Relaxed structures from a DFT study of C on Sb's site at the coherent twin boundary on (111) in GaSb (F-43m)

They can include metastable forms and reference structures, such as a clean host or a free molecule. Learned potentials proposed many of the starting structures, and made any amorphous part.

A guest at one site (CGa120Sb119, charge -1), relaxed in r2SCAN:
240
Lattice="13.009 -7.5107 0 0 15.0215 0 0 0 35.4334" pbc="T T T"
Ga 10.831 -3.779 0.008
Ga 4.321 0.022 0.008
Ga 8.674 0.001 -0.001
Ga 2.18 3.731 0.008
Ga 10.869 3.759 0.008
Ga 4.338 7.512 -0.001
Ga 8.69 7.533 0.008
Ga 2.142 11.27 0.008
Ga 0.001 0.001 0.569
Sb 10.924 -3.878 2.649
Sb 6.494 -3.748 2.64
C 0 0 2.638
Sb 4.188 -0.009 2.649
Sb 8.673 0.001 2.649
Sb 2.086 3.631 2.649
Sb 6.517 3.763 2.639
Sb 10.907 3.889 2.649
Sb 0.001 7.498 2.64
Sb 4.337 7.511 2.649
Sb 8.822 7.502 2.649
Sb 2.104 11.4 2.649
Ga 1.695 -0.977 3.325
Ga 0.002 1.957 3.325
Ga 11.316 6.533 3.325
Ga 8.681 -5.01 3.484
Ga 10.859 -1.329 3.501
Ga 6.428 -1.226 3.5
Ga 4.332 2.501 3.484
Ga 8.734 2.559 3.501
Ga 2.152 6.18 3.5
Ga 6.583 6.284 3.501
Ga 0.002 10.023 3.484
Ga 4.279 10.069 3.501
Sb 2.099 -1.211 6.033
Sb 0 2.424 6.033
Sb 10.91 6.299 6.032
Sb 8.688 -5.015 6.147
Sb 4.322 2.496 6.147
Sb 0.001 10.032 6.147
Sb 10.84 -1.264 6.153
Sb 6.494 -1.244 6.153
Sb 8.686 2.509 6.153
Sb 2.17 6.246 6.153
Sb 6.515 6.268 6.153
Sb 4.325 10.02 6.154
Ga 10.866 -6.273 7.04
Ga 4.279 -2.469 6.961
Ga 8.664 -2.515 7.032
Ga 2.146 1.239 7.04
Ga 6.5 1.267 7.032
Ga 10.857 1.25 7.032
Ga 0.001 4.94 6.96
Ga 4.347 4.996 7.032
Ga 8.732 5.041 6.961
Ga 2.154 8.761 7.032
Ga 6.511 8.778 7.032
Ga 0.001 12.547 7.04
Sb 10.842 -6.26 9.716
Sb 4.31 -2.488 9.663
Sb 8.665 -2.504 9.71
Sb 10.845 1.245 9.71
Sb 2.166 1.251 9.716
Sb 6.508 1.259 9.71
Sb 0 4.977 9.663
Sb 4.344 5.007 9.711
Sb 8.699 5.022 9.663
Sb 2.164 8.756 9.71
Sb 6.501 8.77 9.71
Sb 0 12.52 9.716
Ga 8.672 -5.007 10.601
Ga 6.486 -1.253 10.581
Ga 10.85 -1.267 10.581
Ga 2.162 -1.249 10.608
Ga -0.001 2.497 10.608
Ga 4.336 2.503 10.601
Ga 8.68 2.519 10.581
Ga 2.157 6.244 10.581
Ga 6.522 6.258 10.581
Ga 10.845 6.262 10.608
Ga -0.001 10.014 10.601
Ga 4.327 10.03 10.581
Sb 6.498 -1.253 13.245
Sb 10.846 -1.257 13.245
Sb 8.675 2.511 13.245
Sb 2.163 6.254 13.245
Sb 6.512 6.257 13.245
Sb 4.335 10.022 13.245
Sb 8.672 -5.007 13.26
Sb 2.169 -1.252 13.264
Sb 0 2.504 13.264
Sb 4.337 2.504 13.26
Sb 10.841 6.259 13.264
Sb 0 10.014 13.26
Ga 6.502 -3.754 14.144
Ga 10.84 -3.755 14.149
Ga 4.337 0 14.149
Ga 8.672 0 14.124
Ga 2.169 3.756 14.149
Ga 6.506 3.756 14.144
Ga 10.841 3.754 14.149
Ga 0 7.509 14.144
Ga 4.336 7.511 14.124
Ga 8.672 7.511 14.149
Ga 2.168 11.265 14.149
Ga 0 0 14.15
Sb 6.504 -3.755 16.806
Sb 10.84 -3.754 16.809
Sb 0 0 16.81
Sb 4.338 0 16.81
Sb 8.673 0 16.792
Sb 2.169 3.756 16.81
Sb 6.505 3.756 16.806
Sb 10.84 3.754 16.809
Sb 0 7.51 16.806
Sb 4.336 7.511 16.792
Sb 8.671 7.511 16.81
Sb 2.169 11.265 16.809
Ga 10.84 -6.259 17.699
Ga 4.336 -2.504 17.7
Ga 8.671 -2.501 17.696
Ga 10.838 1.249 17.696
Ga 2.168 1.252 17.699
Ga 6.507 1.251 17.696
Ga -0.001 5.007 17.7
Ga 4.337 5.01 17.696
Ga 8.672 5.007 17.7
Ga 2.17 8.76 17.696
Ga 6.501 8.762 17.696
Ga -0.001 12.517 17.699
Sb 10.841 -6.259 20.359
Sb 4.337 -2.504 20.359
Sb 8.672 -2.501 20.358
Sb 2.168 1.252 20.359
Sb 6.507 1.251 20.358
Sb 10.839 1.25 20.358
Sb 0 5.008 20.359
Sb 4.336 5.009 20.358
Sb 8.672 5.007 20.359
Sb 2.17 8.761 20.358
Sb 6.502 8.761 20.358
Sb 0 12.518 20.359
Ga 8.671 -5.007 21.247
Ga 2.168 -1.253 21.25
Ga -0.001 2.504 21.25
Ga 4.337 2.504 21.247
Ga 10.84 6.258 21.25
Ga -0.001 10.012 21.247
Ga 6.503 -1.253 21.254
Ga 10.841 -1.252 21.254
Ga 8.672 2.504 21.254
Ga 2.167 6.258 21.254
Ga 6.504 6.258 21.254
Ga 4.336 10.015 21.254
Sb 8.674 -5.008 23.904
Sb 2.169 -1.252 23.907
Sb 6.504 -1.254 23.912
Sb 10.843 -1.251 23.912
Sb 0 2.504 23.907
Sb 4.335 2.503 23.904
Sb 8.671 2.505 23.912
Sb 2.166 6.259 23.912
Sb 6.505 6.257 23.912
Sb 10.841 6.259 23.907
Sb 0 10.015 23.904
Sb 4.338 10.016 23.912
Ga 6.51 -3.759 24.813
Ga 10.84 -3.758 24.806
Ga -0.001 -0.001 24.8
Ga 4.334 0.001 24.806
Ga 8.672 0 24.803
Ga 2.168 3.753 24.806
Ga 6.498 3.752 24.813
Ga 10.842 3.756 24.806
Ga -0.001 7.517 24.813
Ga 4.336 7.51 24.802
Ga 8.674 7.511 24.806
Ga 2.166 11.266 24.806
Sb 6.519 -3.763 27.49
Sb 10.844 -3.756 27.481
Sb 0.001 0 27.474
Sb 4.335 -0.001 27.481
Sb 8.674 0 27.475
Sb 6.491 3.748 27.49
Sb 2.166 3.754 27.481
Sb 10.842 3.759 27.481
Sb 0.001 7.527 27.49
Sb 4.337 7.511 27.475
Sb 8.676 7.509 27.481
Sb 2.169 11.269 27.481
Ga 8.691 -5.016 28.402
Ga 6.507 -1.253 28.37
Ga 2.166 -1.249 28.377
Ga 10.844 -1.249 28.37
Ga 0.002 2.5 28.377
Ga 4.321 2.495 28.402
Ga 8.672 2.505 28.37
Ga 2.168 6.262 28.37
Ga 6.505 6.257 28.37
Ga 10.846 6.262 28.377
Ga 0.002 10.035 28.402
Ga 4.34 10.016 28.37
Sb 6.506 -1.256 31.019
Sb 2.165 -1.249 31.032
Sb 10.844 -1.249 31.019
Sb 0 2.499 31.032
Sb 8.669 2.505 31.019
Sb 2.166 6.262 31.019
Sb 6.504 6.255 31.019
Sb 10.845 6.261 31.032
Sb 4.34 10.016 31.019
Sb 8.706 -5.026 31.064
Sb 4.304 2.485 31.064
Sb 0 10.053 31.064
Ga 4.336 -2.502 31.911
Ga 8.677 -2.506 31.907
Ga 6.501 1.25 31.907
Ga 10.842 1.257 31.907
Ga 0.001 5.006 31.911
Ga 4.333 5.005 31.907
Ga 8.675 5.008 31.911
Ga 2.169 8.768 31.907
Ga 6.51 8.761 31.907
Ga 10.885 -6.284 31.989
Ga 2.126 1.227 31.989
Ga 0.001 12.569 31.989
Sb 4.319 -2.493 34.559
Sb 8.675 -2.505 34.556
Sb 6.503 1.252 34.556
Sb 10.843 1.255 34.556
Sb 0 4.987 34.559
Sb 4.335 5.005 34.556
Sb 8.691 5.018 34.559
Sb 2.168 8.765 34.556
Sb 6.508 8.763 34.556
Sb 10.929 -6.309 34.666
Sb 2.082 1.202 34.666
Sb 0.001 12.619 34.666
Ga 6.492 -3.747 35.421
Ga 6.519 3.764 35.421
Ga 0.001 7.496 35.421

A guest at one site (CGa120Sb119, charge -1), relaxed in r2SCAN:
240
Lattice="13.009 -7.5107 0 0 15.0215 0 0 0 35.4334" pbc="T T T"
Ga 8.673 0 0.004
Ga 4.337 7.511 0.004
Sb 6.506 -3.756 2.654
Sb 10.841 -3.755 2.652
Sb 0 0 2.652
Sb 4.337 0 2.652
Sb 8.673 0 2.665
Sb 2.168 3.756 2.652
Sb 6.504 3.755 2.654
Sb 10.841 3.755 2.652
Sb 0 7.512 2.654
Sb 4.337 7.511 2.665
Sb 8.673 7.51 2.652
Sb 2.169 11.266 2.652
Ga 8.676 -5.008 3.546
Ga 2.17 -1.252 3.543
Ga 0.001 2.504 3.543
Ga 4.335 2.503 3.546
Ga 10.841 6.259 3.543
Ga 0.001 10.017 3.546
Ga 6.502 -1.254 3.552
Ga 10.846 -1.254 3.552
Ga 8.673 2.509 3.552
Ga 2.165 6.257 3.552
Ga 6.509 6.257 3.552
Ga 4.338 10.019 3.551
Sb 8.677 -5.009 6.201
Sb 2.167 -1.251 6.198
Sb 6.497 -1.255 6.208
Sb 10.848 -1.258 6.208
Sb 0.001 2.501 6.198
Sb 4.334 2.502 6.201
Sb 8.675 2.512 6.208
Sb 2.162 6.253 6.208
Sb 6.514 6.256 6.208
Sb 10.844 6.26 6.198
Sb 0.001 10.018 6.201
Sb 4.335 10.023 6.208
Ga 10.847 -6.261 7.101
Ga 4.323 -2.495 7.126
Ga 8.672 -2.503 7.093
Ga 2.165 1.249 7.101
Ga 6.507 1.253 7.093
Ga 10.843 1.251 7.093
Ga 0.001 4.991 7.126
Ga 4.339 5.007 7.093
Ga 8.688 5.016 7.126
Ga 2.169 8.762 7.093
Ga 6.505 8.764 7.093
Ga 0.001 12.524 7.1
Sb 10.844 -6.261 9.774
Sb 4.303 -2.485 9.807
Sb 8.669 -2.506 9.762
Sb 2.165 1.249 9.774
Sb 10.845 1.249 9.762
Sb 6.505 1.256 9.762
Sb 0 4.968 9.808
Sb 4.341 5.005 9.762
Sb 8.706 5.026 9.808
Sb 2.164 8.76 9.762
Sb 6.504 8.767 9.762
Sb 0 12.522 9.774
Ga 8.673 -5.009 10.66
Ga 10.84 -1.257 10.654
Ga 2.124 -1.227 10.735
Ga 6.5 -1.25 10.654
Ga -0.001 2.453 10.735
Ga 4.334 2.502 10.659
Ga 8.676 2.505 10.654
Ga 2.168 6.254 10.654
Ga 6.508 6.261 10.654
Ga 10.884 6.284 10.735
Ga -0.001 10.015 10.66
Ga 4.332 10.016 10.654
Sb 8.692 -5.017 13.305
Sb 6.502 -1.252 13.3
Sb 10.842 -1.254 13.3
Sb 4.319 2.494 13.304
Sb 8.675 2.506 13.3
Sb 2.167 6.257 13.3
Sb 6.508 6.26 13.3
Sb 0.001 10.036 13.305
Sb 4.336 10.017 13.3
Sb 2.082 -1.201 13.409
Sb 0.001 2.404 13.409
Sb 10.928 6.309 13.409
Ga 6.518 -3.763 14.165
Ga 10.868 -3.758 14.186
Ga 4.32 -0.022 14.185
Ga 8.672 0 14.177
Ga 6.491 3.748 14.164
Ga 2.141 3.753 14.185
Ga 10.83 3.78 14.186
Ga 0 7.526 14.165
Ga 4.336 7.511 14.177
Ga 8.688 7.489 14.186
Ga 2.18 11.291 14.185
Ga 0 0 14.744
Sb 10.906 -3.888 16.826
Sb 6.516 -3.762 16.816
C 0.001 0 16.813
Sb 4.188 0.009 16.826
Sb 8.673 0.001 16.827
Sb 2.102 3.623 16.826
Sb 6.493 3.749 16.816
Sb 10.923 3.88 16.826
Sb 0.001 7.524 16.816
Sb 4.337 7.51 16.827
Sb 8.821 7.52 16.827
Sb 2.086 11.389 16.826
Ga 11.314 -6.533 17.501
Ga 1.694 0.978 17.5
Ga -0.001 13.065 17.501
Ga 8.731 -2.558 17.678
Ga 4.329 -2.501 17.663
Ga 6.427 1.228 17.678
Ga 10.858 1.331 17.678
Ga -0.001 5 17.663
Ga 4.277 4.952 17.679
Ga 8.678 5.01 17.664
Ga 6.581 8.738 17.678
Ga 2.15 8.841 17.678
Sb 10.91 -6.299 20.209
Sb 2.099 1.212 20.209
Sb 0 12.598 20.209
Sb 4.322 -2.496 20.328
Sb 8.684 -2.509 20.333
Sb 6.494 1.245 20.333
Sb 10.84 1.265 20.333
Sb 0 4.991 20.329
Sb 4.325 5.002 20.333
Sb 8.686 5.015 20.329
Sb 2.169 8.775 20.333
Sb 6.515 8.756 20.333
Ga 8.731 -5.041 21.138
Ga 4.277 2.47 21.137
Ga -0.001 10.082 21.137
Ga 6.499 -1.264 21.208
Ga 2.143 -1.238 21.212
Ga 10.852 -1.25 21.208
Ga -0.001 2.475 21.212
Ga 8.664 2.513 21.208
Ga 6.508 6.247 21.208
Ga 2.155 6.261 21.208
Ga 10.864 6.273 21.212
Ga 4.344 10.024 21.208
Sb 8.7 -5.023 23.821
Sb 4.309 2.488 23.821
Sb 0 10.046 23.821
Sb 2.165 -1.25 23.869
Sb 6.506 -1.255 23.867
Sb 10.843 -1.248 23.866
Sb 0 2.5 23.869
Sb 8.668 2.504 23.867
Sb 2.166 6.263 23.867
Sb 6.502 6.255 23.867
Sb 10.843 6.261 23.869
Sb 4.34 10.015 23.867
Ga 6.526 -3.769 24.732
Ga 6.481 3.742 24.732
Ga -0.001 7.536 24.732
Ga 10.843 -3.758 24.753
Ga -0.001 0 24.766
Ga 4.332 -0.002 24.753
Ga 8.672 0 24.755
Ga 2.164 3.753 24.753
Ga 10.84 3.758 24.753
Ga 4.335 7.511 24.755
Ga 8.675 7.509 24.753
Ga 2.167 11.269 24.753
Sb 6.514 -3.76 27.419
Sb 10.84 -3.755 27.433
Sb 0 0 27.443
Sb 4.337 0.001 27.433
Sb 8.673 0 27.434
Sb 2.169 3.756 27.433
Sb 6.496 3.75 27.419
Sb 10.841 3.755 27.433
Sb 0 7.522 27.419
Sb 4.336 7.511 27.434
Sb 8.672 7.512 27.433
Sb 2.168 11.266 27.433
Ga 8.675 -5.008 28.331
Ga 2.171 -1.252 28.328
Ga 6.506 -1.256 28.32
Ga 10.846 -1.248 28.32
Ga 0.001 2.506 28.328
Ga 4.335 2.503 28.331
Ga 8.669 2.506 28.32
Ga 2.165 6.263 28.32
Ga 6.504 6.255 28.32
Ga 10.84 6.258 28.328
Ga 0.001 10.017 28.331
Ga 4.342 10.017 28.32
Sb 8.672 -5.007 30.989
Sb 2.169 -1.253 30.986
Sb 6.504 -1.254 30.981
Sb 10.842 -1.251 30.981
Sb 0 2.505 30.986
Sb 4.336 2.504 30.989
Sb 8.67 2.504 30.981
Sb 2.166 6.26 30.981
Sb 6.504 6.257 30.98
Sb 10.839 6.258 30.986
Sb 0 10.014 30.989
Sb 4.338 10.015 30.981
Ga 10.842 -6.259 31.876
Ga 4.338 -2.504 31.876
Ga 8.674 -2.501 31.874
Ga 6.506 1.25 31.874
Ga 2.168 1.252 31.876
Ga 10.839 1.252 31.874
Ga 0 5.009 31.876
Ga 4.335 5.01 31.874
Ga 8.671 5.006 31.876
Ga 2.171 8.763 31.874
Ga 6.503 8.761 31.874
Ga 0 12.519 31.876
Sb 10.841 -6.259 34.536
Sb 4.338 -2.504 34.535
Sb 8.673 -2.502 34.536
Sb 2.168 1.252 34.536
Sb 6.506 1.25 34.536
Sb 10.839 1.251 34.536
Sb 0 5.008 34.535
Sb 4.336 5.009 34.536
Sb 8.672 5.006 34.536
Sb 2.17 8.762 34.536
Sb 6.503 8.761 34.536
Sb 0 12.518 34.536
Ga 6.506 -3.756 35.428
Ga 10.842 -3.754 35.427
Ga 0.001 0 35.428
Ga 4.338 0 35.426
Ga 2.169 3.756 35.427
Ga 6.504 3.755 35.428
Ga 10.841 3.755 35.427
Ga 0.001 7.512 35.428
Ga 8.673 7.511 35.427
Ga 2.169 11.266 35.427
